Relaxed point defects in AgSbO3 (R-3)

Each is one defect in a periodic cell, named by the atoms that it adds and removes. Nearby atoms may have rearranged, and its site needn't be the most stable one. Unless it was free, the lattice is the bulk crystal's, which may come from another functional.

One Ag vacancy (Ag27O84Sb28, charge -1), loosely relaxed in r2SCAN:
139
Lattice="2.6707 7.7096 11.1819 5.3414 -6.1677 11.1819 8.0121 1.5419 -11.1819" pbc="T T T"
O 7.003 0.225 -6.691
O 9.655 1.336 -6.691
O 7.366 3.078 -6.69
Sb 8.008 1.546 -5.576
O 9.057 0.229 -4.478
O 6.344 1.296 -4.477
O 8.625 3.113 -4.477
Ag 5.33 0.001 -2.33
Ag 10.685 -0.011 -2.331
Ag 8.013 4.635 -2.33
O 12.354 -2.832 -1.115
O 9.623 -1.771 -1.123
O 2.051 -0.032 -1.117
O 7.392 -0.032 -1.125
O 4.335 1.802 -1.126
O 9.681 1.792 -1.126
O 6.956 2.863 -1.126
O 10.072 4.593 -1.129
O 9.625 7.489 -1.118
Sb 10.684 -3.092 -0.055
Sb 2.662 1.545 -0.058
Sb 8.01 1.542 -0.071
Sb 10.685 6.172 -0.06
Sb 8.01 -1.545 0.057
Sb 5.337 3.087 0.056
Sb 10.682 3.085 0.054
O 9.054 -2.853 1.118
O 6.337 -1.79 1.114
O 11.671 -1.775 1.107
O 3.308 0.032 1.104
O 8.624 0.033 1.112
O 6.396 1.767 1.112
O 11.733 1.759 1.112
O 3.682 2.839 1.115
O 9.01 2.828 1.11
O 11.297 4.642 1.112
O 5.96 4.66 1.112
O 9.052 6.367 1.102
Ag 5.33 0.007 2.335
Ag 10.679 -0.008 2.336
Ag 8.017 4.63 2.335
Ag 5.338 -3.08 3.249
Ag 10.739 -3.136 3.218
Ag 2.58 1.525 3.215
Ag 8.009 1.545 3.243
Ag 13.35 1.543 3.249
Ag 5.34 6.171 3.249
Ag 10.695 6.254 3.212
O 9.622 -4.851 4.476
O 7.392 -3.117 4.471
O 4.343 -1.295 4.479
O 9.691 -1.294 4.471
O 6.957 -0.218 4.463
O 12.3 -0.208 4.482
O 4.705 1.508 4.469
O 10.06 1.517 4.464
O 1.661 3.347 4.477
O 7.007 3.338 4.462
O 12.354 3.343 4.47
O 4.278 4.411 4.471
O 9.626 4.423 4.469
O 7.381 6.14 4.481
O 12.739 6.141 4.475
Sb 2.664 -1.533 5.535
Sb 8.015 -1.539 5.518
Sb 13.345 -1.542 5.539
Sb 5.332 3.081 5.516
Sb 10.676 3.095 5.517
Sb 8.015 7.713 5.538
Sb 5.337 -0.001 5.648
Sb 8.004 4.631 5.649
Sb 8.014 -4.628 5.655
Sb 10.682 0.007 5.651
Sb 2.659 4.629 5.655
Sb 13.352 4.637 5.653
O 3.289 -3.049 6.716
O 8.626 -3.048 6.705
O 6.401 -1.318 6.702
O 11.733 -1.297 6.727
O 3.683 -0.26 6.724
O 9.007 -0.245 6.702
O 14.348 -0.244 6.72
O 5.958 1.575 6.7
O 11.292 1.587 6.702
O 3.721 3.309 6.705
O 9.06 3.307 6.701
O 6.331 4.369 6.702
O 11.679 4.377 6.705
O 8.609 6.193 6.725
O 6.39 7.931 6.719
Ag 5.342 -3.08 7.938
Ag 10.689 -3.086 7.916
Ag 2.657 1.538 7.914
Ag 8.007 1.546 7.924
Ag 13.346 1.552 7.938
Ag 5.337 6.166 7.938
Ag 10.68 6.184 7.916
Ag 8.015 -1.544 8.843
Ag 5.333 3.081 8.843
Ag 10.683 3.093 8.844
O 6.956 -3.304 10.047
O 12.734 3.053 10.049
O 4.34 4.879 10.045
O 4.73 -1.586 10.069
O 10.073 -1.565 10.054
O 7.012 0.254 10.058
O 12.357 0.267 10.067
O 4.286 1.307 10.053
O 9.625 1.325 10.058
O 7.39 3.053 10.059
O 9.67 4.884 10.055
O 6.942 5.947 10.068
Sb 5.34 -0.011 11.114
Sb 10.69 0.008 11.114
Sb 8 4.633 11.115
Sb 8.009 1.544 11.242
Sb 5.351 -3.102 11.264
Sb 13.362 1.56 11.264
Sb 5.318 6.168 11.263
O 6.424 -4.384 12.312
O 5.959 -1.505 12.305
O 9.066 0.222 12.294
O 6.336 1.289 12.294
O 11.675 1.289 12.306
O 8.626 3.119 12.295
O 13.939 3.129 12.312
O 6.397 4.844 12.306
O 3.67 5.879 12.309
Ag 8.011 -1.551 13.515
Ag 5.326 3.09 13.514
Ag 10.688 3.091 13.514
O 7.391 -0.025 15.653
O 9.677 1.797 15.652
O 6.956 2.865 15.651
Sb 8.008 1.546 16.71
O 8.624 0.035 17.891
O 6.392 1.77 17.891
O 9.01 2.834 17.891
Ag 8.01 1.543 20.041
